Relaxed structures: monolayer ZrS3 on Al(100)

The learned potential PET-MAD placed the sheet on the contact. DFT then relaxed the sheet and the contact's outer planes.

The sheet on a slab of the contact (Al60S30Zr10), relaxed in r2SCAN+rVV10:
100
Lattice="-7.2693 5.1548 0 -3.6346 -10.3096 0 0 0 31.2191" pbc="T T F"
Al -2.726 -7.732 6.891
Al -5.452 -6.873 6.891
Al -8.178 -6.014 6.891
Al -1.817 -5.155 6.891
Al -4.543 -4.296 6.891
Al -7.269 -3.436 6.891
Al -0.909 -2.577 6.891
Al -3.635 -1.718 6.891
Al -6.361 -0.859 6.891
Al 0 0 6.891
Al -2.726 0.859 6.891
Al -5.452 1.718 6.891
Al -4.543 -8.591 8.935
Al -3.635 -6.014 8.935
Al -6.361 -5.155 8.935
Al -9.087 -4.296 8.935
Al -2.726 -3.436 8.935
Al -5.452 -2.577 8.935
Al -8.178 -1.718 8.935
Al -1.817 -0.859 8.935
Al -4.543 0 8.935
Al -7.269 0.859 8.935
Al -3.635 2.577 8.935
Al -6.361 3.437 8.935
Al -2.726 -7.732 10.984
Al -5.452 -6.873 10.984
Al -8.178 -6.014 10.984
Al -1.817 -5.155 10.984
Al -4.543 -4.296 10.984
Al -7.269 -3.436 10.984
Al -0.909 -2.577 10.984
Al -3.635 -1.718 10.984
Al -6.361 -0.859 10.984
Al 0 0 10.984
Al -2.726 0.859 10.984
Al -5.452 1.718 10.984
Al -4.543 -8.591 13.036
Al -3.635 -6.014 13.036
Al -6.361 -5.155 13.036
Al -9.087 -4.296 13.036
Al -2.726 -3.436 13.036
Al -5.452 -2.577 13.036
Al -8.178 -1.718 13.036
Al -1.817 -0.859 13.036
Al -4.543 0 13.036
Al -7.269 0.859 13.036
Al -3.635 2.577 13.036
Al -6.361 3.437 13.036
Al -2.729 -7.73 15.115
Al -5.453 -6.894 15.085
Al -8.163 -5.997 15.079
Al -4.554 -4.317 15.071
Al -7.272 -3.415 15.075
Al -0.914 -2.574 15.081
Al -3.657 -1.74 15.082
Al -6.353 -0.836 15.091
Al -9.079 -0.002 15.09
Al -2.731 0.832 15.089
Al -5.436 1.742 15.076
Al -7.269 5.15 15.087
S -6.351 -7.958 18.498
S -9.992 -4.898 18.48
S -6.351 -4.896 18.488
S -2.716 -4.88 18.463
S -9.985 -2.83 18.454
S -6.352 -2.826 18.478
S -2.715 -2.811 18.49
S -6.353 0.245 18.495
S -2.716 0.282 18.456
S -6.348 2.314 18.459
Zr -4.536 -9.009 20.063
Zr -8.167 -3.858 20.064
Zr -4.535 -3.857 20.067
Zr -8.168 1.297 20.065
Zr -4.534 1.296 20.065
S -8.171 -6.435 20.947
S -4.531 -6.434 20.947
S -8.171 -1.281 20.946
S -4.532 -1.28 20.947
S -0.899 -1.279 20.944
S -9.987 -3.856 21.924
S -6.352 -3.857 21.926
S -2.716 -3.859 21.926
S -6.351 1.298 21.926
S -2.716 1.296 21.925
Zr -6.351 -6.435 22.819
Zr -2.716 -6.435 22.823
Zr -6.352 -1.28 22.82
Zr -2.716 -1.281 22.821
Zr -6.352 3.876 22.82
S -4.535 -7.471 24.389
S -8.169 -5.4 24.388
S -4.536 -5.4 24.39
S -8.167 -2.316 24.39
S -4.534 -2.316 24.389
S -0.899 -2.315 24.39
S -8.168 -0.245 24.39
S -4.534 -0.245 24.389
S -0.9 -0.245 24.39
S -4.534 2.84 24.388

The sheet on a slab of the contact (Al72S30Zr10), relaxed in r2SCAN+rVV10:
112
Lattice="-7.2693 5.1548 0 -3.6346 -10.3096 0 0 0 33.2129" pbc="T T F"
Al -4.543 -8.591 6.961
Al -3.635 -6.014 6.961
Al -6.361 -5.155 6.961
Al -9.087 -4.296 6.961
Al -2.726 -3.436 6.961
Al -5.452 -2.577 6.961
Al -8.178 -1.718 6.961
Al -1.817 -0.859 6.961
Al -4.543 0 6.961
Al -7.269 0.859 6.961
Al -3.635 2.577 6.961
Al -6.361 3.437 6.961
Al -2.726 -7.732 9.008
Al -5.452 -6.873 9.008
Al -8.178 -6.014 9.008
Al -1.817 -5.155 9.008
Al -4.543 -4.296 9.008
Al -7.269 -3.436 9.008
Al -0.909 -2.577 9.008
Al -3.635 -1.718 9.008
Al -6.361 -0.859 9.008
Al 0 0 9.008
Al -2.726 0.859 9.008
Al -5.452 1.718 9.008
Al -4.543 -8.591 11.021
Al -3.635 -6.014 11.021
Al -6.361 -5.155 11.021
Al -9.087 -4.296 11.021
Al -2.726 -3.436 11.021
Al -5.452 -2.577 11.021
Al -8.178 -1.718 11.021
Al -1.817 -0.859 11.021
Al -4.543 0 11.021
Al -7.269 0.859 11.021
Al -3.635 2.577 11.021
Al -6.361 3.437 11.021
Al -2.726 -7.732 13.022
Al -5.452 -6.873 13.022
Al -8.178 -6.014 13.022
Al -1.817 -5.155 13.022
Al -4.543 -4.296 13.022
Al -7.269 -3.436 13.022
Al -0.909 -2.577 13.022
Al -3.635 -1.718 13.022
Al -6.361 -0.859 13.022
Al 0 0 13.022
Al -2.726 0.859 13.022
Al -5.452 1.718 13.022
Al -4.543 -8.591 15.039
Al -3.635 -6.014 15.039
Al -6.361 -5.155 15.039
Al -9.087 -4.296 15.039
Al -2.726 -3.436 15.039
Al -5.452 -2.577 15.039
Al -8.178 -1.718 15.039
Al -1.817 -0.859 15.039
Al -4.543 0 15.039
Al -7.269 0.859 15.039
Al -3.635 2.577 15.039
Al -6.361 3.437 15.039
Al -3.632 -10.286 17.095
Al -2.72 -7.7 17.103
Al -5.451 -6.868 17.097
Al -8.193 -6.032 17.082
Al -4.538 -4.3 17.082
Al -7.288 -3.46 17.086
Al -0.899 -2.553 17.074
Al -3.645 -1.72 17.103
Al -6.367 -0.883 17.097
Al -9.061 0.026 17.09
Al -2.723 0.855 17.104
Al -5.449 1.696 17.084
S -2.778 -7.157 20.422
S -6.408 -7.129 20.449
S -6.421 -4.031 20.429
S -2.783 -1.993 20.433
S -6.411 1.11 20.45
S -2.78 1.112 20.433
S -10.053 -4.07 20.472
S -2.78 -4.061 20.462
S -6.413 -1.961 20.469
S -6.415 3.179 20.461
Zr -4.597 -8.171 22.037
Zr -8.232 -3.015 22.04
Zr -4.598 -3.015 22.04
Zr -8.231 2.139 22.042
Zr -4.597 2.141 22.038
S -8.229 -5.592 22.92
S -4.598 -5.593 22.917
S -8.234 -0.438 22.921
S -4.594 -0.437 22.92
S -0.966 -0.439 22.921
S -6.414 -8.171 23.897
S -10.05 -3.014 23.898
S -6.415 -3.017 23.899
S -2.781 -3.014 23.899
S -6.413 2.139 23.899
Zr -10.049 -5.592 24.794
Zr -6.414 -5.594 24.795
Zr -2.781 -5.592 24.795
Zr -6.414 -0.438 24.795
Zr -2.78 -0.437 24.797
S -8.232 -6.628 26.363
S -4.596 -6.628 26.364
S -8.232 -4.558 26.363
S -4.598 -4.558 26.364
S -8.232 -1.473 26.363
S -4.598 -1.473 26.364
S -0.961 -1.473 26.364
S -8.232 0.597 26.363
S -4.599 0.597 26.365
S -0.962 0.598 26.364
